Relaxed structures: I4/m Nb5Se4(110) on I-42d AgInSe2(110)

4 cells of Nb5Se4(110) on 2 of AgInSe2(110), with [1-11] along [1-11]; the film is strained by +4.9% and +0.8% in the plane and −2.0% along its normal. The learned potential PET-MAD placed the film on the substrate, for up to three pairs of terminations. DFT then relaxed up to 6 Å on each side of the interface, with the rest of the substrate held and the rest of the film rigid, and the same atoms of each slab alone.

The interface (22 Ag, 22 In, 40 Nb and 76 Se atoms), relaxed in r2SCAN+rVV10:
160
Lattice="7.312 0 0 2.9604 13.9615 0 0 0 50.4" pbc="T T F"
Se 2.698 6.185 7.179
Se 7.834 13.165 7.179
Se 7.332 2.693 7.728
Se 5.156 9.674 7.728
In 6.842 0.235 8.309
In 4.666 7.216 8.309
Ag 2.326 3.939 8.353
Ag 7.462 10.92 8.353
Ag 1.826 6.789 9.557
Ag 6.963 13.77 9.557
Se 3.831 2.529 9.935
In 6.206 3.61 9.86
Se 6.456 6.192 9.852
Se 8.967 9.51 9.935
In 4.03 10.591 9.86
Se 4.28 13.173 9.852
Ag 7.294 0.004 12.007
Se 7.407 2.654 11.983
In 2.56 3.462 12.004
Se 2.64 6.073 11.998
Ag 5.119 6.985 12.007
Se 5.231 9.635 11.983
In 7.696 10.443 12.004
Se 7.776 13.054 11.998
Se 3.74 2.599 14.145
Se 8.877 9.58 14.145
In 3.656 0 14.168
Ag 6.224 3.49 14.168
Se 6.336 6.127 14.191
In 1.48 6.981 14.168
Ag 4.048 10.471 14.168
Se 4.16 13.107 14.191
In 0 0 16.335
Ag 2.568 3.49 16.335
Se 2.68 6.127 16.312
In 5.136 6.981 16.335
Ag 7.704 10.471 16.335
Se 7.816 13.107 16.312
Se 7.396 2.599 16.358
Se 5.221 9.58 16.358
Ag 3.656 0 18.501
Se 3.768 2.636 18.524
In 6.224 3.49 18.501
Se 6.309 6.09 18.478
Ag 1.48 6.981 18.501
Se 8.904 9.617 18.524
In 4.048 10.471 18.501
Se 4.133 13.07 18.478
Se 7.424 2.636 20.645
Se 5.248 9.617 20.645
Ag 0 0 20.668
In 2.568 3.49 20.668
Se 2.653 6.09 20.691
Ag 5.136 6.981 20.668
In 7.704 10.471 20.668
Se 7.789 13.07 20.691
In 3.656 0 22.835
Se 3.74 2.599 22.812
Ag 6.224 3.49 22.835
In 1.48 6.981 22.835
Se 8.877 9.58 22.812
Ag 4.048 10.471 22.835
Se 6.336 6.127 22.858
Se 4.16 13.107 22.858
Se 7.447 2.571 24.934
Ag 2.51 3.67 24.873
Se 2.756 6.263 25.029
In 5.256 7.012 25.049
Ag 7.689 10.458 24.989
Se 7.743 13.096 24.998
In 10.215 13.957 24.968
Se 5.186 9.632 25.103
Ag 3.34 0.298 26.884
Se 3.84 2.857 27.001
Se 6.758 6.069 26.98
In 6.361 3.469 27.13
Se 8.87 9.441 27.148
In 3.909 10.539 27.198
Se 3.825 13.133 27.257
Ag 2.091 6.833 27.57
Ag 5.079 6.836 28.729
Ag 6.171 0.253 28.788
In 7.433 10.748 28.829
Se 7.562 2.481 29.149
Se 5.165 9.466 29.291
Se 6.765 13.184 29.328
In 2.932 3.011 29.469
Se 3.022 5.815 29.752
Se 7.742 10.741 31.57
Se 6.07 3.881 31.713
Se 6.838 7.256 31.76
Se 5.501 0.393 31.858
Nb 4.459 6.014 32.007
Nb 6.204 12.928 32.018
Nb 5.383 9.582 32.066
Nb 3.859 2.533 32.154
Se 1.563 1.228 32.492
Se 3.014 8.288 32.462
Se 3.841 11.734 32.585
Se 2.273 4.651 32.695
Nb 6.571 2.054 33.647
Nb 7.265 5.244 33.633
Nb 8.001 9.036 33.55
Nb 8.721 12.21 33.553
Nb 3.979 0.635 34.113
Nb 4.708 4.202 34.15
Nb 5.447 7.644 34.085
Nb 6.178 11.155 34.149
Nb 2.899 6.536 34.524
Nb 3.595 9.827 34.541
Nb 2.082 2.824 34.598
Nb 4.367 13.519 34.569
Se 6.321 0.108 35.525
Se 7.795 7.123 35.511
Se 7.107 3.61 35.725
Se 8.579 10.579 35.663
Nb 4.817 2.308 36.268
Nb 5.557 5.798 36.268
Nb 6.297 9.288 36.268
Nb 7.037 12.779 36.268
Se 2.444 1.036 36.435
Se 3.184 4.527 36.435
Se 3.924 8.017 36.435
Se 4.664 11.507 36.435
Se 5.865 2.052 38.649
Se 6.605 5.543 38.649
Se 7.345 9.033 38.649
Se 8.085 12.523 38.649
Nb 3.492 0.779 38.821
Nb 4.232 4.27 38.821
Nb 4.972 7.76 38.821
Nb 5.712 11.251 38.821
Se 1.963 2.955 39.414
Se 2.703 6.446 39.414
Se 3.443 9.936 39.414
Se 4.183 13.426 39.414
Nb 6.187 0.15 40.533
Nb 6.928 3.641 40.533
Nb 7.668 7.131 40.533
Nb 8.408 10.622 40.533
Nb 4.317 2.419 40.932
Nb 5.057 5.909 40.932
Nb 5.797 9.4 40.932
Nb 6.537 12.89 40.932
Nb 1.752 1.187 41.416
Nb 2.492 4.677 41.416
Nb 3.232 8.168 41.416
Nb 3.972 11.658 41.416
Se 6.793 1.849 42.576
Se 7.534 5.34 42.576
Se 8.274 8.83 42.576
Se 9.014 12.321 42.576
Nb 4.521 0.539 42.854
Nb 5.261 4.03 42.854
Nb 6.001 7.52 42.854
Nb 6.741 11.011 42.854
Se 2.952 2.722 43.295
Se 3.692 6.213 43.295
Se 4.432 9.703 43.295
Se 5.173 13.193 43.295

The strained slab of I4/m Nb5Se4(110) alone (40 Nb and 32 Se atoms), relaxed in r2SCAN+rVV10:
72
Lattice="7.312 0 0 2.9604 13.9615 0 0 0 25.6" pbc="T T F"
Se 5.171 0.47 6.946
Se 6.651 7.451 6.946
Se 6.153 3.857 7.019
Se 7.633 10.838 7.019
Nb 3.777 2.798 7.465
Nb 4.48 5.904 7.492
Nb 5.257 9.778 7.465
Nb 5.96 12.885 7.492
Se 2.082 4.842 7.565
Se 3.562 11.823 7.563
Se 1.566 1.261 7.8
Se 3.046 8.241 7.8
Nb 6.485 1.818 8.878
Nb 7.211 5.584 8.891
Nb 7.965 8.799 8.878
Nb 8.692 12.565 8.891
Nb 3.952 0.737 9.407
Nb 5.432 7.718 9.407
Nb 4.817 4.15 9.457
Nb 6.298 11.131 9.457
Nb 2.212 3.113 9.73
Nb 2.875 6.303 9.736
Nb 3.692 10.095 9.73
Nb 4.354 13.283 9.735
Se 7.133 3.636 10.839
Se 8.613 10.617 10.84
Se 6.365 0.156 10.936
Se 7.845 7.137 10.936
Nb 4.829 2.341 11.544
Nb 5.57 5.832 11.544
Nb 6.31 9.322 11.544
Nb 7.05 12.812 11.544
Se 2.457 1.07 11.711
Se 3.197 4.56 11.711
Se 3.937 8.051 11.711
Se 4.677 11.541 11.711
Se 5.878 2.086 13.925
Se 6.618 5.576 13.925
Se 7.358 9.067 13.925
Se 8.098 12.557 13.925
Nb 3.505 0.813 14.097
Nb 4.245 4.303 14.097
Nb 4.985 7.794 14.097
Nb 5.725 11.284 14.097
Se 1.976 2.989 14.69
Se 2.716 6.479 14.69
Se 3.456 9.97 14.69
Se 4.196 13.46 14.69
Nb 6.2 0.184 15.809
Nb 6.94 3.675 15.809
Nb 7.681 7.165 15.809
Nb 8.421 10.655 15.809
Nb 4.33 2.453 16.208
Nb 5.07 5.943 16.208
Nb 5.81 9.433 16.208
Nb 6.55 12.924 16.208
Nb 1.764 1.221 16.692
Nb 2.505 4.711 16.692
Nb 3.245 8.201 16.692
Nb 3.985 11.692 16.692
Se 6.806 1.883 17.852
Se 7.547 5.373 17.852
Se 8.287 8.864 17.852
Se 9.027 12.354 17.852
Nb 4.534 0.573 18.13
Nb 5.274 4.064 18.13
Nb 6.014 7.554 18.13
Nb 6.754 11.044 18.13
Se 2.965 2.756 18.571
Se 3.705 6.246 18.571
Se 4.445 9.737 18.571
Se 5.185 13.227 18.571
